Relaxed structures from a DFT study of the aqueous cleavage of the B-O bond of [B(OH)2F-OSiH3]⁻ (a cluster model of borosilicate glass) by water; 3 further explicit waters

They can include metastable forms and fragments. Learned potentials proposed many of the starting structures.

The reactants' complex (1 B, 1 F, 13 H, 7 O and 1 Si atoms, charge -1, singlet), relaxed in B3LYP-D4 in a continuum of water:
23
pbc="F F F"
O 0.141 1.159 -1.252
B 0.838 -0.117 -1.344
O 1.931 -0.163 -0.378
F 1.387 -0.282 -2.686
O -0.133 -1.205 -1.129
Si -0.967 -2.028 -2.277
O -1.719 1.348 0.738
O -0.049 2.493 2.584
O 1.379 0.082 2.312
O -0.958 -1.282 1.522
H 0.763 1.901 -1.251
H 2.44 -0.982 -0.471
H -0.099 -2.965 -3.036
H -2.009 -2.817 -1.574
H -1.628 -1.115 -3.247
H -1.652 0.439 1.102
H -0.701 2.175 1.907
H -1.079 1.322 -0.018
H 0.381 3.261 2.177
H 0.971 0.968 2.44
H 1.607 0.044 1.351
H -0.164 -0.889 1.952
H -0.683 -1.346 0.578

The products' complex (1 B, 1 F, 13 H, 7 O and 1 Si atoms, charge -1, singlet), relaxed in B3LYP-D4 in a continuum of water:
23
pbc="F F F"
O 0.586 0.659 1.202
B 1.638 -0.218 0.644
O 1.251 -0.663 -0.694
F 2.852 0.544 0.472
O -1.855 -0.303 0.904
Si -2.704 0.007 -0.479
O 0.722 1.163 -2.624
O 0.019 2.834 -0.464
O -0.545 -2.759 1.548
O 1.861 -1.318 1.583
H 0.76 0.881 2.128
H 0.55 -1.329 -0.651
H -3.943 -0.801 -0.397
H -3.06 1.444 -0.592
H -1.938 -0.386 -1.689
H -0.943 0.102 1.019
H 0.944 0.469 -1.948
H 0.222 2.139 0.2
H 0.237 2.386 -1.31
H 0.338 -2.326 1.598
H -1.139 -2.016 1.321
H 1.566 1.377 -3.049
H 2.581 -1.889 1.278

An intermediate (1 B, 1 F, 13 H, 7 O and 1 Si atoms, charge -1, singlet), relaxed in B3LYP-D4 in a continuum of water:
23
pbc="F F F"
O -2.671 0.857 -0.551
B -2.066 1.695 0.32
O -0.749 1.854 0.57
F -2.908 2.488 1.052
O 0.964 0.457 -0.703
Si 2.252 1.103 -1.434
O -1.056 -0.813 -1.821
O 0.067 0.452 2.987
O -0.884 -2.997 -0.045
O 1.03 -1.412 1.12
H -0.226 -0.358 -1.492
H -0.083 1.294 0.022
H 3.538 0.607 -0.854
H 2.28 2.593 -1.321
H 2.298 0.787 -2.894
H -1.091 -1.638 -1.286
H -2.067 0.23 -1.052
H 0.447 -0.273 2.443
H -0.26 1.075 2.311
H -0.186 -2.5 0.451
H -1.644 -3.029 0.556
H 1.925 -1.769 1.219
H 1.09 -0.704 0.4

A reactant or product on its own (1 B, 1 F, 5 H, 3 O and 1 Si atoms, charge -1, singlet), relaxed in B3LYP-D4 in a continuum of water:
11
pbc="F F F"
O 1.169 1.12 1.586
B -0.003 0.745 0.815
O -0.904 1.884 0.831
F -0.665 -0.413 1.45
O 0.344 0.319 -0.556
Si 0.036 -1.11 -1.281
H 1.854 0.443 1.51
H -1.678 1.711 0.278
H 0.567 -1.031 -2.667
H 0.7 -2.256 -0.601
H -1.42 -1.412 -1.364
